Relaxed surfaces of ScInSe2 (R-3m)

Miller indices refer to the conventional cell with roughly a = 3.9 Å, c = 23.0 Å. A slab's termination, or an adsorbate's site, needn't be the most stable one. Unless it was free, the lattice is the bulk crystal's, which may come from another functional.

A (10-14) slab (3 In, 3 Sc and 6 Se atoms), relaxed in r2SCAN+rVV10:
12
Lattice="3.8963 0 0 0 8.8395 0 0 0 21.0921" pbc="T T F"
In 1.948 2.641 7.384
Se 0 5.14 7.488
Se 0 8.766 7.85
Sc 1.948 6.905 7.993
Sc 0 0 10.546
Se 1.948 1.926 10.481
In 0 4.42 10.546
Se 1.948 6.913 10.612
Sc 1.948 1.935 13.099
Se 0 0.073 13.242
Se 0 3.699 13.604
In 1.948 6.198 13.709

A (10-14) slab with H added as an adsorbate (1 H, 6 In, 6 Sc and 12 Se atoms, net moment 1 μB), relaxed in r2SCAN+rVV10 with the first 14 atoms held:
25
Lattice="7.7926 0 0 0 8.8395 0 0 0 21.0921" pbc="T T F"
In 1.948 2.641 6.134
In 5.844 2.641 6.134
Se 0 5.14 6.238
Se 3.896 5.14 6.238
Se 0 8.766 6.6
Se 3.896 8.766 6.6
Sc 1.948 6.905 6.743
Sc 5.844 6.905 6.743
Sc 0 0 9.296
Sc 3.896 0 9.296
In 0 4.42 9.296
In 3.896 4.42 9.296
Se 1.948 6.913 9.362
Se 5.844 6.913 9.362
Se 1.948 1.917 9.273
Se 5.845 1.916 9.269
Sc 1.948 1.843 11.893
Sc 5.845 1.877 11.883
Se 3.914 0.014 12.005
Se 7.776 0.014 12.008
Se 0.028 3.605 12.437
In 5.846 6.532 12.426
Se 3.871 3.596 12.456
In 1.952 5.605 12.668
H 1.929 6.107 14.363

A (10-14) slab with H added as an adsorbate (1 H, 6 In, 6 Sc and 12 Se atoms), relaxed in r2SCAN+rVV10 with the first 14 atoms held:
25
Lattice="7.7926 0 0 0 8.8395 0 0 0 21.0921" pbc="T T F"
In 1.948 2.641 6.134
In 5.844 2.641 6.134
Se 0 5.14 6.238
Se 3.896 5.14 6.238
Se 0 8.766 6.6
Se 3.896 8.766 6.6
Sc 1.948 6.905 6.743
Sc 5.844 6.905 6.743
Sc 0 0 9.296
Sc 3.896 0 9.296
In 0 4.42 9.296
In 3.896 4.42 9.296
Se 1.948 6.913 9.362
Se 5.844 6.913 9.362
Se 1.949 1.957 9.159
Se 5.844 1.972 9.154
Sc 5.845 2.04 11.781
Se 3.945 0.155 11.944
Se 7.744 0.155 11.944
Sc 1.948 2.04 12.084
Se 3.942 3.894 12.109
Se 7.747 3.893 12.113
In 5.844 6.607 12.5
In 1.949 6.253 12.569
H 1.955 1.974 13.903

A (10-14) slab with H added as an adsorbate (1 H, 6 In, 6 Sc and 12 Se atoms, net moment 0.7 μB), relaxed in r2SCAN+rVV10 with the first 14 atoms held:
25
Lattice="7.7926 0 0 0 8.8395 0 0 0 21.0921" pbc="T T F"
In 1.948 2.641 6.134
In 5.844 2.641 6.134
Se 0 5.14 6.238
Se 3.896 5.14 6.238
Se 0 8.766 6.6
Se 3.896 8.766 6.6
Sc 1.948 6.905 6.743
Sc 5.844 6.905 6.743
Sc 0 0 9.296
Sc 3.896 0 9.296
In 0 4.42 9.296
In 3.896 4.42 9.296
Se 1.948 6.913 9.362
Se 5.844 6.913 9.362
Se 1.949 1.922 9.283
Se 5.844 1.921 9.284
Sc 2.052 1.808 11.898
Sc 5.747 1.807 11.899
Se 0.003 8.814 11.984
Se 3.899 8.739 12.063
Se 3.901 3.625 12.318
In 5.902 6.334 12.303
In 1.884 6.356 12.305
Se 0.005 2.861 13.379
H 0.009 4.336 13.445

A (10-14) slab with H added as an adsorbate (1 H, 6 In, 6 Sc and 12 Se atoms, net moment 1 μB), relaxed in r2SCAN+rVV10 with the first 14 atoms held:
25
Lattice="7.7926 0 0 0 8.8395 0 0 0 21.0921" pbc="T T F"
In 1.948 2.641 6.134
In 5.844 2.641 6.134
Se 0 5.14 6.238
Se 3.896 5.14 6.238
Se 0 8.766 6.6
Se 3.896 8.766 6.6
Sc 1.948 6.905 6.743
Sc 5.844 6.905 6.743
Sc 0 0 9.296
Sc 3.896 0 9.296
In 0 4.42 9.296
In 3.896 4.42 9.296
Se 1.948 6.913 9.362
Se 5.844 6.913 9.362
Se 1.944 1.917 9.239
Se 5.847 1.917 9.24
Sc 2.007 1.864 11.857
Sc 5.787 1.862 11.858
Se 0.001 0.02 11.994
Se 3.897 8.823 12.057
Se 3.897 3.654 12.297
In 1.931 6.408 12.35
In 5.87 6.421 12.353
Se 0.002 3.43 13.01
H 0.001 2.674 14.287

A (10-14) slab with H added as an adsorbate (1 H, 6 In, 6 Sc and 12 Se atoms), relaxed in r2SCAN+rVV10 with the first 14 atoms held:
25
Lattice="7.7926 0 0 0 8.8395 0 0 0 21.0921" pbc="T T F"
In 1.948 2.641 6.134
In 5.844 2.641 6.134
Se 0 5.14 6.238
Se 3.896 5.14 6.238
Se 0 8.766 6.6
Se 3.896 8.766 6.6
Sc 1.948 6.905 6.743
Sc 5.844 6.905 6.743
Sc 0 0 9.296
Sc 3.896 0 9.296
In 0 4.42 9.296
In 3.896 4.42 9.296
Se 1.948 6.913 9.362
Se 5.844 6.913 9.362
Se 1.948 1.957 9.147
Se 5.844 1.97 9.179
Sc 1.948 2.069 11.78
Se 0.042 0.164 11.933
Se 3.855 0.165 11.935
Sc 5.845 2.128 11.952
Se 0.055 3.876 12.13
Se 3.842 3.877 12.127
In 1.948 6.31 12.534
H 5.845 1.531 13.796
In 5.846 8.363 14.05

A (10-14) slab (6 In, 6 Sc and 12 Se atoms), relaxed in r2SCAN+rVV10 with the first 14 atoms held:
24
Lattice="7.7926 0 0 0 8.8395 0 0 0 21.0921" pbc="T T F"
In 1.948 2.641 6.134
In 5.844 2.641 6.134
Se 0 5.14 6.238
Se 3.896 5.14 6.238
Se 0 8.766 6.6
Se 3.896 8.766 6.6
Sc 1.948 6.905 6.743
Sc 5.844 6.905 6.743
Sc 0 0 9.296
Sc 3.896 0 9.296
In 0 4.42 9.296
In 3.896 4.42 9.296
Se 1.948 6.913 9.362
Se 5.844 6.913 9.362
Se 1.948 1.923 9.24
Se 5.844 1.926 9.234
Sc 5.844 1.933 11.847
Sc 1.949 1.926 11.86
Se 3.911 0.057 11.992
Se 7.778 0.058 11.992
Se 0.016 3.669 12.362
Se 3.88 3.671 12.361
In 5.846 6.519 12.423
In 1.946 5.961 12.565
